Relaxed structures from a DFT study of As on Ge's site at the intrinsic stacking fault on (111) in Ge (Fd-3m)

They can include metastable forms and reference structures, such as a clean host or a free molecule. Learned potentials proposed many of the starting structures, and made any amorphous part.

A guest at one site (AsGe191, charge +1), relaxed in r2SCAN:
192
Lattice="12.042 -6.9525 0 0 13.9049 0 0 0 26.2616" pbc="T T T"
Ge 6.019 -3.475 2.44
Ge 10.026 -3.47 2.446
Ge 4.023 0.005 2.446
Ge 8.027 0.001 2.44
Ge 2.015 3.483 2.446
Ge 6.022 3.477 2.44
Ge 10.034 3.466 2.446
Ge -0.001 6.951 2.44
Ge 4.013 6.953 2.44
Ge 8.018 6.957 2.446
Ge 2.008 10.419 2.446
Ge -0.001 0.001 2.484
Ge 8.024 -4.632 3.265
Ge 2.026 -1.169 3.255
Ge 6.026 -1.16 3.264
Ge 10.034 -1.152 3.264
Ge 0 2.341 3.255
Ge 4.018 2.32 3.265
Ge 8.023 2.315 3.264
Ge 2.008 5.8 3.264
Ge 6.016 5.792 3.264
Ge 10.016 5.783 3.255
Ge 0 9.266 3.265
Ge 4.019 9.268 3.264
Ge 8.026 -4.633 5.723
Ge 2.001 -1.155 5.72
Ge 6.021 -1.158 5.721
Ge 10.034 -1.158 5.721
Ge -0.001 2.312 5.72
Ge 4.015 2.319 5.723
Ge 8.028 2.317 5.721
Ge 2.007 5.794 5.721
Ge 6.02 5.795 5.721
Ge 10.04 5.797 5.72
Ge 0 9.268 5.723
Ge 4.013 9.27 5.721
Ge 10.033 -5.792 6.538
Ge 4.013 -2.316 6.533
Ge 8.028 -2.316 6.538
Ge 2.009 1.161 6.538
Ge 6.022 1.159 6.538
Ge 10.035 1.159 6.538
Ge 0 4.635 6.533
Ge 4.014 4.637 6.539
Ge 8.029 4.636 6.533
Ge 2.007 8.111 6.538
Ge 6.02 8.112 6.538
Ge 0 11.586 6.538
Ge 10.034 -5.794 8.994
Ge 4.011 -2.316 8.99
Ge 8.027 -2.317 8.994
Ge 2.005 1.159 8.994
Ge 6.02 1.159 8.994
Ge 10.034 1.159 8.994
Ge -0.001 4.632 8.99
Ge 4.013 4.635 8.994
Ge 8.029 4.636 8.99
Ge 12.041 4.635 8.994
Ge 2.006 8.111 8.994
Ge 6.019 8.111 8.994
Ge 6.019 -3.475 9.811
Ge 10.035 -3.476 9.813
Ge 0 0 9.814
Ge 4.014 0.001 9.813
Ge 8.028 0 9.813
Ge 2.007 3.477 9.813
Ge 6.022 3.478 9.811
Ge 10.035 3.477 9.813
Ge 0 6.951 9.811
Ge 4.014 6.953 9.813
Ge 8.027 6.953 9.813
Ge 2.007 10.429 9.813
Ge 6.021 -3.475 12.286
Ge 10.036 -3.475 12.288
Ge 0 0.001 12.289
Ge 4.014 0.001 12.288
Ge 8.029 0.001 12.288
Ge 2.007 3.477 12.288
Ge 6.022 3.478 12.286
Ge 10.035 3.477 12.288
Ge 0 6.953 12.286
Ge 4.014 6.953 12.288
Ge 8.029 6.953 12.288
Ge 2.008 10.43 12.288
Ge 10.034 -5.793 13.111
Ge 4.014 -2.317 13.112
Ge 8.027 -2.317 13.11
Ge 2.007 1.159 13.111
Ge 6.02 1.16 13.11
Ge 10.035 1.159 13.11
Ge -0.001 4.636 13.112
Ge 4.014 4.635 13.11
Ge 8.027 4.635 13.112
Ge 2.006 8.111 13.11
Ge 6.02 8.112 13.11
Ge -0.001 11.588 13.111
Ge 10.035 -5.793 15.586
Ge 4.015 -2.317 15.588
Ge 8.028 -2.317 15.586
Ge 2.008 1.16 15.586
Ge 6.021 1.16 15.585
Ge 10.035 1.159 15.585
Ge 0 4.637 15.588
Ge 4.015 4.636 15.585
Ge 8.027 4.635 15.588
Ge 2.007 8.112 15.585
Ge 6.021 8.112 15.586
Ge 0 11.588 15.586
Ge 6.024 -3.476 16.408
Ge 10.036 -3.475 16.406
Ge 0.001 0.001 16.404
Ge 4.016 0.001 16.405
Ge 8.029 0.001 16.405
Ge 2.008 3.478 16.405
Ge 6.02 3.477 16.408
Ge 10.036 3.477 16.405
Ge 0.001 6.956 16.408
Ge 4.015 6.954 16.405
Ge 8.029 6.954 16.405
Ge 2.008 10.429 16.405
Ge 6.023 -3.477 18.865
Ge 10.034 -3.474 18.861
Ge 0 0.001 18.86
Ge 4.016 0 18.861
Ge 8.028 0 18.861
Ge 2.008 3.479 18.861
Ge 6.019 3.475 18.865
Ge 10.033 3.475 18.861
Ge 0 6.956 18.865
Ge 4.014 6.953 18.861
Ge 8.026 6.953 18.861
Ge 2.008 10.428 18.861
Ge 8.032 -4.636 19.682
Ge 2.008 -1.158 19.671
Ge 6.023 -1.159 19.678
Ge 10.035 -1.156 19.678
Ge 0 2.319 19.672
Ge 4.011 2.316 19.682
Ge 8.027 2.317 19.678
Ge 2.007 5.796 19.678
Ge 6.02 5.794 19.678
Ge 10.034 5.794 19.672
Ge 0 9.275 19.682
Ge 4.016 9.27 19.678
Ge 8.026 -4.633 22.144
Ge 2.016 -1.163 22.129
Ge 6.023 -1.159 22.136
Ge 10.034 -1.156 22.136
Ge 0 2.328 22.129
Ge 4.016 2.319 22.144
Ge 8.026 2.316 22.136
Ge 2.007 5.797 22.136
Ge 6.019 5.794 22.136
Ge 10.026 5.789 22.13
Ge 0 9.268 22.144
Ge 4.015 9.269 22.136
Ge 10.046 -5.799 22.94
Ge 1.997 1.154 22.94
Ge 0.001 11.601 22.94
Ge 4.02 -2.32 22.955
Ge 8.031 -2.315 22.958
Ge 6.021 1.157 22.958
Ge 10.033 1.161 22.958
Ge 0 4.642 22.955
Ge 4.012 4.637 22.958
Ge 8.023 4.633 22.955
Ge 2.01 8.114 22.958
Ge 6.021 8.109 22.958
Ge 9.998 -5.771 25.403
Ge 4.023 -2.323 25.411
Ge 8.028 -2.32 25.414
Ge 2.044 1.181 25.403
Ge 6.018 1.161 25.414
Ge 10.037 1.161 25.414
Ge 0 4.647 25.411
Ge 4.013 4.633 25.414
Ge 8.018 4.63 25.411
Ge 2.005 8.113 25.414
Ge 6.023 8.113 25.414
Ge 0 11.545 25.403
Ge 6.026 -3.479 26.246
As 0 0.001 26.241
Ge 8.028 0.001 26.245
Ge 6.016 3.474 26.246
Ge 0 6.959 26.246
Ge 4.014 6.953 26.245
Ge 10.046 -3.458 26.254
Ge 4.024 -0.017 26.254
Ge 1.996 3.494 26.254
Ge 10.015 3.478 26.254
Ge 8.019 6.935 26.254
Ge 2.027 10.431 26.254
